Relaxed crystal structures

Ca2FeTiO6 (P21/c), relaxed in r2SCAN+U:
{"group": "P2_1/c", "cell": {"a": 5.375, "b": 5.459, "c": 9.248, "beta": 125.94}, "sites": [["Ca", "4e", 0.2407, 0.0434, 0.7502], ["Fe", "2a", 0, 0, 0], ["Ti", "2d", 0.5, 0, 0.5], ["O", "4e", 0.1721, 0.2087, 0.4593], ["O", "4e", 0.2511, 0.7131, 0.46], ["O", "4e", 0.3218, 0.0192, 0.2439]]}

Ca2FeZrO6 (P21/c), relaxed in r2SCAN+U:
{"group": "P2_1/c", "cell": {"a": 5.489, "b": 5.638, "c": 9.441, "beta": 125.8}, "sites": [["Ca", "4e", 0.2374, 0.0502, 0.7503], ["Fe", "2a", 0, 0, 0], ["Zr", "2d", 0.5, 0, 0.5], ["O", "4e", 0.1493, 0.2096, 0.4505], ["O", "4e", 0.2429, 0.7004, 0.4539], ["O", "4e", 0.3268, 0.0286, 0.2356]]}

Sr2FeSnO6 (R-3), relaxed in r2SCAN+U:
{"group": "R-3", "cell": {"a": 5.62, "c": 13.624}, "sites": [["Sr", "6c", 0, 0, 0.2507], ["Fe", "3b", 0, 0, 0.5], ["Sn", "3a", 0, 0, 0], ["O", "18f", 0.0089, 0.4642, 0.2483]]}

Sr2FeHfO6 (R-3), relaxed in r2SCAN+U:
{"group": "R-3", "cell": {"a": 5.636, "c": 27.447}, "sites": [["Sr", "6c", 0, 0, 0.1236], ["Sr", "6c", 0, 0, 0.3744], ["Fe", "3a", 0, 0, 0], ["Fe", "3b", 0, 0, 0.5], ["Hf", "6c", 0, 0, 0.2501], ["O", "18f", 0.3287, 0.2065, 0.0424], ["O", "18f", 0.317, 0.1952, 0.539]]}

Ba2FeZrO6 (R-3m), relaxed in r2SCAN+U:
{"group": "R-3m", "cell": {"a": 5.766, "c": 28.254}, "sites": [["Ba", "6c", 0, 0, 0.1247], ["Ba", "6c", 0, 0, 0.3748], ["Fe", "3a", 0, 0, 0], ["Fe", "3b", 0, 0, 0.5], ["Zr", "6c", 0, 0, 0.2507], ["O", "18h", 0.33, 0.165, 0.0423], ["O", "18h", 0.315, 0.1575, 0.5388]]}

Ca2CoFeO6 (P21/c), relaxed in r2SCAN+U:
{"group": "P2_1/c", "cell": {"a": 5.329, "b": 5.403, "c": 9.063, "beta": 125.45}, "sites": [["Ca", "4e", 0.2406, 0.0437, 0.7496], ["Fe", "2a", 0, 0, 0], ["Co", "2d", 0.5, 0, 0.5], ["O", "4e", 0.1637, 0.2195, 0.4627], ["O", "4e", 0.2431, 0.7024, 0.4628], ["O", "4e", 0.3246, 0.0137, 0.2545]]}

Ba2FeTiO6 (I4/mmm), relaxed in r2SCAN+U:
{"group": "I4/mmm", "cell": {"a": 5.622, "c": 16.053}, "sites": [["Ba", "8g", 0, 0.5, 0.1228], ["Fe", "2a", 0, 0, 0], ["Fe", "2b", 0, 0, 0.5], ["Ti", "4e", 0, 0, 0.245], ["O", "8h", 0.2479, 0.2479, 0], ["O", "4e", 0, 0, 0.1289], ["O", "4e", 0, 0, 0.3827], ["O", "8f", 0.25, 0.25, 0.25]]}

Sr2FeHfO6 (I-4c2), relaxed in r2SCAN+U:
{"group": "I-4c2", "cell": {"a": 5.649, "c": 15.789}, "sites": [["Sr", "8f", 0, 0, 0.1155], ["Fe", "4d", 0, 0.5, 0], ["Hf", "4c", 0, 0.5, 0.25], ["O", "8e", 0.1902, 0.1902, 0.25], ["O", "8g", 0, 0.5, 0.1186], ["O", "8h", 0.2332, 0.7332, 0]]}

Sr2FeHfO6 (I-4c2), relaxed in PBE+U:
{"group": "I-4c2", "cell": {"a": 5.71, "c": 15.893}, "sites": [["Sr", "8f", 0, 0, 0.1157], ["Fe", "4d", 0, 0.5, 0], ["Hf", "4c", 0, 0.5, 0.25], ["O", "8e", 0.1908, 0.1908, 0.25], ["O", "8g", 0, 0.5, 0.1188], ["O", "8h", 0.2309, 0.7309, 0]]}
